Relaxed surfaces of CeFe2Ge2 (I4/mmm)

Miller indices refer to the conventional cell with roughly a = 4.0 Å, c = 10.9 Å. A slab's termination, or an adsorbate's site, needn't be the most stable one. Unless it was free, the lattice is the bulk crystal's, which may come from another functional.

A (001) slab (2 Ce, 4 Fe and 4 Ge atoms, net moment 3.2 μB), relaxed in RPBE with the first 6 atoms held:
10
Lattice="4.0415 0 0 0 4.0415 0 0 0 25.2273" pbc="T T F"
Ce 0 0 7.285
Ge 2.021 2.021 7.972
Fe 2.021 0 9.277
Fe 0 2.021 9.277
Ge 0 0 10.713
Ce 2.021 2.021 12.014
Ge 0 0 13.355
Fe 2.021 0 14.646
Fe 0 2.021 14.646
Ge 2.021 2.021 15.939

A (001) slab (2 Ce, 4 Fe and 4 Ge atoms, net moment 2.6 μB), relaxed in RPBE with the first 6 atoms held:
10
Lattice="4.0415 0 0 0 4.0415 0 0 0 25.2273" pbc="T T F"
Ge 2.021 2.021 6.822
Fe 2.021 0 8.114
Fe 0 2.021 8.114
Ge 0 0 9.412
Ce 2.021 2.021 10.713
Ge 0 0 12.014
Fe 2.021 0 13.284
Fe 0 2.021 13.284
Ge 2.021 2.021 14.569
Ce 0 0 15.271

A (001) slab with C added as an adsorbate (1 C, 4 Ce, 8 Fe and 8 Ge atoms, net moment 7.1 μB), relaxed in RPBE with the first 12 atoms held:
21
Lattice="4.0415 4.0415 0 -4.0415 4.0415 0 0 0 25.2273" pbc="T T F"
Ce 0 0 7.285
Ce 0 4.041 7.285
Ge -2.021 2.021 7.972
Ge 2.021 2.021 7.972
Fe 0 2.021 9.277
Fe -2.021 4.041 9.277
Fe 2.021 4.041 9.277
Fe 0 6.062 9.277
Ge 0 0 10.713
Ge 0 4.041 10.713
Ce -2.021 2.021 12.014
Ce 2.021 2.021 12.014
Ge 0 4.042 13.131
Ge 0 0 13.574
Fe 0 2.157 14.804
Fe -1.884 4.041 14.804
Fe 1.884 4.041 14.804
Fe -0.001 5.926 14.804
C 0 4.042 15.243
Ge 2.02 2.02 16.175
Ge 2.02 6.061 16.175

A (001) slab with O added as an adsorbate (4 Ce, 8 Fe, 8 Ge and 1 O atoms, net moment 7.9 μB), relaxed in RPBE with the first 12 atoms held:
21
Lattice="4.0415 4.0415 0 -4.0415 4.0415 0 0 0 25.2273" pbc="T T F"
Ge -2.021 2.021 6.822
Ge 2.021 2.021 6.822
Fe 0 2.021 8.114
Fe -2.021 4.041 8.114
Fe 2.021 4.041 8.114
Fe 0 6.062 8.114
Ge 0 0 9.412
Ge 0 4.041 9.412
Ce -2.021 2.021 10.713
Ce 2.021 2.021 10.713
Ge 0 0 12.014
Ge 0 4.041 12.014
Fe 0.063 6.062 13.256
Fe 2.01 3.926 13.385
Fe -2.031 4.157 13.385
Fe 0.214 2.021 13.46
Ge 1.987 6.062 14.663
Ge -1.693 6.062 14.89
Ce 0.106 0.259 15.96
Ce 0.106 3.783 15.96
O 0.051 2.021 17.161

A (001) slab with O added as an adsorbate (4 Ce, 8 Fe, 8 Ge and 1 O atoms, net moment 1.8 μB), relaxed in RPBE with the first 12 atoms held:
21
Lattice="4.0415 4.0415 0 -4.0415 4.0415 0 0 0 25.2273" pbc="T T F"
Ge -2.021 2.021 6.822
Ge 2.021 2.021 6.822
Fe 0 2.021 8.114
Fe -2.021 4.041 8.114
Fe 2.021 4.041 8.114
Fe 0 6.062 8.114
Ge 0 0 9.412
Ge 0 4.041 9.412
Ce -2.021 2.021 10.713
Ce 2.021 2.021 10.713
Ge 0 0 12.014
Ge 0 4.041 12.014
Fe 0.005 6.062 13.165
Fe -2.021 4.041 13.269
Fe 2.02 4.041 13.269
Fe 0.002 2.021 13.401
Ge -1.876 6.062 14.577
Ge 1.884 6.062 14.585
Ce 0.006 0.269 15.741
Ce 0.006 3.772 15.741
O 0.017 2.021 16.962

A (001) slab with O added as an adsorbate (4 Ce, 8 Fe, 8 Ge and 1 O atoms, net moment 5.9 μB), relaxed in RPBE with the first 12 atoms held:
21
Lattice="4.0415 4.0415 0 -4.0415 4.0415 0 0 0 25.2273" pbc="T T F"
Ge -2.021 2.021 6.822
Ge 2.021 2.021 6.822
Fe 0 2.021 8.114
Fe -2.021 4.041 8.114
Fe 2.021 4.041 8.114
Fe 0 6.062 8.114
Ge 0 0 9.412
Ge 0 4.041 9.412
Ce -2.021 2.021 10.713
Ce 2.021 2.021 10.713
Ge 0 0 12.014
Ge 0 4.041 12.014
Fe -0.115 2.019 13.306
Fe -2.022 3.926 13.306
Fe 2.028 4.136 13.299
Fe 0.095 6.069 13.299
Ge 1.986 1.986 14.294
Ge -2.018 2.023 14.774
Ce 0.016 4.057 15.461
Ce 3.862 3.862 15.563
O 2.385 2.385 16.281

A (001) slab (4 Ce, 8 Fe and 8 Ge atoms, net moment 4.7 μB), relaxed in RPBE with the first 12 atoms held:
20
Lattice="4.0415 4.0415 0 -4.0415 4.0415 0 0 0 25.2273" pbc="T T F"
Ge -2.021 2.021 6.822
Ge 2.021 2.021 6.822
Fe 0 2.021 8.114
Fe -2.021 4.041 8.114
Fe 2.021 4.041 8.114
Fe 0 6.062 8.114
Ge 0 0 9.412
Ge 0 4.041 9.412
Ce -2.021 2.021 10.713
Ce 2.021 2.021 10.713
Ge 0 0 12.014
Ge 0 4.041 12.014
Fe 0 2.021 13.282
Fe -2.021 4.041 13.283
Fe 2.02 4.042 13.283
Fe 0 6.062 13.284
Ge -2.02 2.021 14.567
Ge 2.019 2.021 14.567
Ce 0 4.043 15.273
Ce 0 8.082 15.273
